Cubic NaAg3SnSe4 from first principles

NaAg3SnSe4 was derived from NaAg3TiSe4 (P-43m; itself a constructed crystal) by replacing Ti by Sn.

The geometry is from r2SCAN (our DFT code, 500 eV cutoff) under symmetry constraints. Single-point runs followed with G0W0@HSE06 (VASP). Values from PBEsol (VASP) and the machine-learned potential PET-OMAD-S follow a separate relaxation.

Computing times, on virtual CPUs of a shared AMD EPYC server
Method | k-points | One run
r2SCAN (our DFT code) | 4×4×4 | 31 s on 1 CPU
PBEsol (VASP) | 4×4×4 | not given
SCAN (VASP) | 4×4×4 | not given
MS1 (VASP) | 4×4×4 | not given
HSE06 (VASP) | 3×3×3 | not given
HISS (our DFT code) | 3×3×3 | 46 s on 2 CPUs
G0W0@HSE06 (VASP) | 2×2×2 | not given
evGW0@r2SCAN (VASP) | 2×2×2 | not given
PET-OMAD-S | n/a | under 1 s on 1 CPU
One run is the wall time to compute the 9-atom cell from scratch, at fixed geometry with those k-points, plus any analysis of its bands, orbitals and charges, which differs between methods.

A machine-learned potential finds that this structure, once disturbed, distorts and gains at least 43 meV per atom. The G0W0@HSE06 gap is rough, as its basis and k-mesh aren't fully converged.

data_NaAg3SnSe4
_symmetry_space_group_name_H-M 'P-43m'
_symmetry_Int_Tables_number 215
_cell_length_a 6.465
_cell_length_b 6.465
_cell_length_c 6.465
_cell_angle_alpha 90
_cell_angle_beta 90
_cell_angle_gamma 90
loop_
_atom_site_label
_atom_site_fract_x
_atom_site_fract_y
_atom_site_fract_z
Na1 0 0 0
Sn1 0.5 0.5 0.5
Se1 0.2714 0.2714 0.2714
Ag1 0 0.5 0.5

Na has 4 Se at 3.04 Å.

Property | r2SCAN | G0W0@HSE06 | PBEsol | PET-OMAD-S
Band gap (eV) | 0.67 | 1.69 | 0.18 | n/a
Formation energy (eV/atom) | −0.319 | n/a | −0.198 | −0.193
Volume per atom (Å³) | 30.02 | n/a | 28.64 | 28.75
Highest TO phonon at Γ (cm⁻¹) | 224 | n/a | 224 | 228

In r2SCAN the gap is direct; the valence edge is mainly Se p and Ag d; the conduction edge is mainly Se p and Na s. The self-consistent evGW0@r2SCAN in the program VASP gives a band gap of 1.46 eV.

At 0 K, r2SCAN finds a vibration that is very soft or unstable.